Relaxed structures from a DFT study of a free-standing (110) film of 6 cation layers cut from tetragonal (P42/nmc) ZrO2; indexed on a 3.6 × 3.6 × 5.2 Å cell, with 1 × (3 O replaced by 2 N) on each face per 26 Å² cell

They can include metastable forms, forms that only their symmetry keeps from distorting, and reference structures, such as a clean host or a free molecule. Many lattices were held, and may come from another functional. Learned potentials proposed many of the starting structures, and made any amorphous part.

A film (4 N, 18 O and 12 Zr atoms), relaxed in r2SCAN+rVV10:
34
Lattice="5.0837 0 0 0 5.2038 0 0 0 28.9" pbc="T T F"
O 3.609 1.421 6.993
Zr 2.489 0.343 8.303
Zr 4.699 2.522 8.311
O 0.752 4.309 8.813
O 3.325 3.826 9.138
N 1.209 1.647 9.205
N 3.724 1.266 9.611
Zr 0.018 0.066 10.509
Zr 2.475 2.596 10.73
O 3.688 4.229 11.719
O 1.196 1.151 11.817
O 1.159 3.795 11.898
O 3.656 1.628 12.141
Zr 2.525 0.072 13.166
Zr 5.047 2.687 13.18
O 1.252 1.594 14.34
O 3.76 3.8 14.306
O 3.738 1.178 14.547
O 1.298 4.151 14.609
Zr 5.054 0.112 15.661
Zr 2.552 2.654 15.765
O 1.364 1.078 16.838
O 4.011 4.043 16.85
O 3.852 1.49 17
O 1.579 3.615 17.467
Zr 2.713 0.071 18.211
Zr 0.03 2.506 18.33
O 3.987 1.131 19.384
N 1.422 1.198 19.611
N 3.991 3.768 19.614
Zr 2.82 2.365 20.734
Zr 0.053 5.203 20.754
O 1.443 3.788 21.233
O 3.975 1.19 21.907

A film (4 N, 18 O and 12 Zr atoms), relaxed in r2SCAN+rVV10:
34
Lattice="5.0837 0 0 0 5.2038 0 0 0 28.8" pbc="T T F"
O 1.065 1.211 6.987
Zr 2.214 0.137 8.291
Zr 5.067 2.363 8.271
O 3.26 3.504 8.631
O 0.753 4.127 9.068
N 3.817 1.03 9.296
N 1.26 1.474 9.565
Zr 2.716 2.469 10.564
Zr 0.111 0.166 10.732
O 3.88 3.99 11.63
O 1.363 3.814 11.67
O 3.907 1.371 11.984
O 1.375 1.262 12.12
Zr 2.628 5.04 13.035
Zr 0.113 2.757 13.052
O 3.333 3.277 14.013
O 0.799 4.516 14.05
O 3.342 0.693 14.749
O 0.791 1.932 14.788
Zr 2.655 2.451 15.748
Zr 0.087 0.17 15.765
O 3.918 3.947 16.682
O 1.367 3.839 16.814
O 3.904 1.395 17.127
O 1.337 1.22 17.175
Zr 2.654 5.044 18.068
Zr 0.172 2.745 18.235
N 3.801 3.736 19.235
N 1.274 4.179 19.502
O 3.297 1.086 19.729
O 0.719 1.707 20.182
Zr 2.524 2.847 20.53
Zr 4.756 5.075 20.51
O 3.604 4.003 21.813

A film (4 N, 18 O and 12 Zr atoms), relaxed in r2SCAN+rVV10:
34
Lattice="5.0837 0 0 0 5.2038 0 0 0 29.1" pbc="T T F"
O 1.13 2.015 6.993
O 3.681 4.647 7.631
Zr 5.065 3.235 8.138
Zr 2.284 0.829 8.159
N 3.701 2.015 9.259
N 1.114 4.65 9.316
O 1.156 2.109 9.495
Zr 5.001 0.779 10.457
Zr 2.386 3.092 10.749
O 3.55 4.732 11.154
O 1.267 1.551 11.893
O 3.801 1.988 12.073
O 1.384 4.059 12.419
Zr 2.718 0.385 13.009
Zr 0.208 2.678 13.443
O 3.997 4.256 13.911
O 1.284 1.091 14.438
O 3.798 1.509 14.662
O 1.085 3.547 15.189
Zr 4.874 5.126 15.657
Zr 2.364 2.215 16.091
O 3.698 3.745 16.681
O 1.281 0.612 17.027
O 3.815 1.049 17.207
O 1.533 3.072 17.946
Zr 2.696 4.712 18.351
Zr 0.081 1.82 18.643
O 3.927 0.49 19.605
N 1.381 0.585 19.841
N 3.968 3.153 19.785
Zr 2.798 1.77 20.941
Zr 0.018 4.568 20.962
O 1.401 3.157 21.469
O 3.953 0.585 22.107
